Relaxed structures: RaAg2SnSe4

Films of RaAg2SnSe4 were cut with (001), (010) or (100) faces. Each has the bulk's composition, and bare surfaces. Indices refer to the conventional cell of the ordered crystal (I222). The in-plane lattice was held at the bulk's, and all atoms relaxed.

The (001) surface of RaAg2SnSe4 (I222), 8.5 Å film, relaxed in HSE06:
16
Lattice="7.1109 0 0 0 7.7755 0 0 0 20.2353" pbc="T T F"
Se 5.115 1.505 6.44
Se 1.996 6.27 6.44
Ag 0 0 6.513
Sn 3.555 0 7.749
Ra 0 3.888 8.171
Se 2.133 1.46 9.314
Se 4.978 6.315 9.314
Ag 0 0 9.592
Ag 3.555 3.888 10.643
Se 5.688 2.428 10.922
Se 1.423 5.348 10.922
Ra 3.555 0 12.064
Sn 0 3.888 12.487
Ag 3.555 3.888 13.723
Se 1.559 2.383 13.795
Se 5.551 5.393 13.795

The (001) surface of RaAg2SnSe4 (I222), 8.5 Å film, relaxed in PBEsol:
16
Lattice="7.0214 0 0 0 7.5509 0 0 0 20.2353" pbc="T T F"
Se 5.069 1.48 6.472
Se 1.953 6.071 6.472
Ag 0 0 6.746
Sn 3.511 0 7.816
Ra 0 3.775 8.141
Se 2.1 1.481 9.387
Se 4.922 6.07 9.387
Ag 0 0 9.675
Ag 3.511 3.775 10.56
Se 5.61 2.295 10.848
Se 1.411 5.256 10.848
Ra 3.511 0 12.094
Sn 0 3.775 12.419
Ag 3.511 3.775 13.489
Se 1.558 2.295 13.763
Se 5.463 5.256 13.763

The (001) surface of RaAg2SnSe4 (I222), 8.5 Å film, relaxed in r2SCAN:
16
Lattice="7.1177 0 0 0 7.7117 0 0 0 20.2353" pbc="T T F"
Se 5.122 1.49 6.455
Se 1.995 6.222 6.455
Ag 0 0 6.649
Sn 3.559 0 7.784
Ra 0 3.856 8.128
Se 2.134 1.474 9.342
Se 4.984 6.237 9.342
Ag 0 0 9.599
Ag 3.559 3.856 10.636
Se 5.693 2.381 10.893
Se 1.425 5.33 10.893
Ra 3.559 0 12.107
Sn 0 3.856 12.452
Ag 3.559 3.856 13.586
Se 1.563 2.366 13.78
Se 5.554 5.345 13.78

The (010) surface of RaAg2SnSe4 (I222), 11.3 Å film, relaxed in HSE06:
24
Lattice="8.6769 0 0 0 7.1109 0 0 0 23.4961" pbc="T T F"
Se 1.66 1.348 6.306
Se 7.017 5.763 6.306
Sn 0 0 7.651
Ag 1.498 3.384 7.792
Ag 7.179 3.727 7.792
Ra 4.338 0 7.998
Se 7.257 1.563 9.129
Se 1.42 5.548 9.129
Se 2.842 2.089 10.317
Se 5.835 5.022 10.317
Ag 2.768 0 11.748
Ag 5.909 0 11.748
Ra 0 3.555 11.748
Sn 4.338 3.555 11.748
Se 5.835 2.089 13.179
Se 2.842 5.022 13.179
Se 1.42 1.563 14.367
Se 7.257 5.548 14.367
Ra 4.338 0 15.498
Ag 7.179 3.384 15.705
Ag 1.498 3.727 15.705
Sn 0 0 15.845
Se 7.017 1.348 17.19
Se 1.66 5.763 17.19

The (010) surface of RaAg2SnSe4 (I222), 11.3 Å film, relaxed in PBEsol:
24
Lattice="8.5214 0 0 0 7.0214 0 0 0 23.4961" pbc="T T F"
Se 1.606 1.408 6.407
Se 6.915 5.613 6.407
Sn 0 0 7.77
Ra 4.261 0 8.041
Ag 1.431 3.311 8.019
Ag 7.09 3.711 8.019
Se 7.071 1.533 9.277
Se 1.45 5.489 9.277
Se 2.762 2.043 10.295
Se 5.759 4.978 10.295
Ag 2.764 0 11.748
Ag 5.757 0 11.748
Ra 0 3.511 11.748
Sn 4.261 3.511 11.748
Se 5.759 2.043 13.201
Se 2.762 4.978 13.201
Se 1.45 1.533 14.219
Se 7.071 5.489 14.219
Ra 4.261 0 15.455
Ag 7.09 3.311 15.477
Ag 1.431 3.711 15.477
Sn 0 0 15.726
Se 6.915 1.408 17.089
Se 1.606 5.613 17.089

The (010) surface of RaAg2SnSe4 (I222), 11.3 Å film, relaxed in r2SCAN:
24
Lattice="8.6617 0 0 0 7.1177 0 0 0 23.4961" pbc="T T F"
Se 1.617 1.394 6.344
Se 7.045 5.724 6.344
Sn 0 0 7.702
Ag 1.448 3.391 7.884
Ag 7.214 3.727 7.884
Ra 4.331 0 7.988
Se 7.221 1.547 9.193
Se 1.441 5.571 9.193
Se 2.839 2.085 10.304
Se 5.823 5.033 10.304
Ag 2.812 0 11.748
Ag 5.85 0 11.748
Ra 0 3.559 11.748
Sn 4.331 3.559 11.748
Se 5.823 2.085 13.192
Se 2.839 5.033 13.192
Se 1.441 1.547 14.303
Se 7.221 5.571 14.303
Ra 4.331 0 15.508
Ag 7.214 3.391 15.613
Ag 1.448 3.727 15.613
Sn 0 0 15.794
Se 7.045 1.394 17.152
Se 1.617 5.724 17.152
